Relaxed structures: R-3m Ba2NF(0001) on R-3c Al2O3(0001)

4 cells of Ba2NF(0001) on 3 of Al2O3(0001), with [11-20] along [10-10]; the film is strained by +3.4% and +3.4% in the plane and −4.2% along its normal. The learned potential PET-MAD placed the film on the substrate, for up to three pairs of terminations. DFT then relaxed up to 6 Å on each side of the interface, with the rest of the substrate held and the rest of the film rigid, and the same atoms of each slab alone.

The strained slab of R-3m Ba2NF(0001) alone (32 Ba, 16 F and 16 N atoms), relaxed in r2SCAN+rVV10:
64
Lattice="0 8.2256 0 -7.1236 -4.1128 0 0 0 38.4" pbc="T T F"
F -0.012 2.75 6.996
F -0.012 6.863 6.996
Ba -6.029 -3.42 8.169
Ba -6.029 0.693 8.169
Ba -2.267 2.749 8.309
Ba -2.267 6.862 8.309
N -1.162 0.694 9.642
N -1.162 4.807 9.642
N -4.74 -1.356 9.839
N -4.74 2.757 9.839
Ba -7.039 -1.36 11.19
Ba -3.582 0.695 11.191
Ba -7.039 2.753 11.19
Ba -3.582 4.808 11.191
F -5.91 0.697 12.902
F -2.348 2.753 12.902
F -5.91 4.81 12.902
F -2.348 6.866 12.902
Ba -4.725 -1.36 14.594
Ba -1.163 0.696 14.594
Ba -4.725 2.752 14.594
Ba -1.163 4.809 14.594
N -7.095 -1.361 16.05
N -3.533 0.695 16.05
N -7.095 2.751 16.05
N -3.533 4.808 16.05
Ba -5.91 0.698 17.511
Ba -2.349 2.754 17.511
Ba -5.91 4.81 17.511
Ba -2.349 6.867 17.511
F -4.723 -1.359 19.197
F -1.161 0.697 19.197
F -4.723 2.753 19.197
F -1.161 4.81 19.197
Ba -7.099 -1.36 20.889
Ba -3.537 0.696 20.889
Ba -7.099 2.752 20.889
Ba -3.537 4.809 20.889
N -5.908 0.695 22.345
N -2.346 2.751 22.345
N -5.908 4.808 22.345
N -2.346 6.864 22.345
Ba -4.723 -1.359 23.805
Ba -1.161 0.698 23.805
Ba -4.723 2.754 23.805
Ba -1.161 4.81 23.805
F -7.097 -1.359 25.491
F -3.535 0.697 25.491
F -7.097 2.753 25.491
F -3.535 4.81 25.491
Ba -5.971 -3.412 27.337
Ba -5.971 0.701 27.337
Ba -2.305 2.755 27.319
Ba -2.305 6.868 27.319
N -1.16 0.692 28.642
N -1.16 4.804 28.642
N -4.723 -1.356 28.878
N -4.723 2.757 28.878
Ba -3.613 0.696 30.224
Ba -3.613 4.809 30.224
Ba -6.967 -1.356 30.353
Ba -6.967 2.757 30.353
F -5.883 0.699 31.525
F -5.883 4.812 31.525
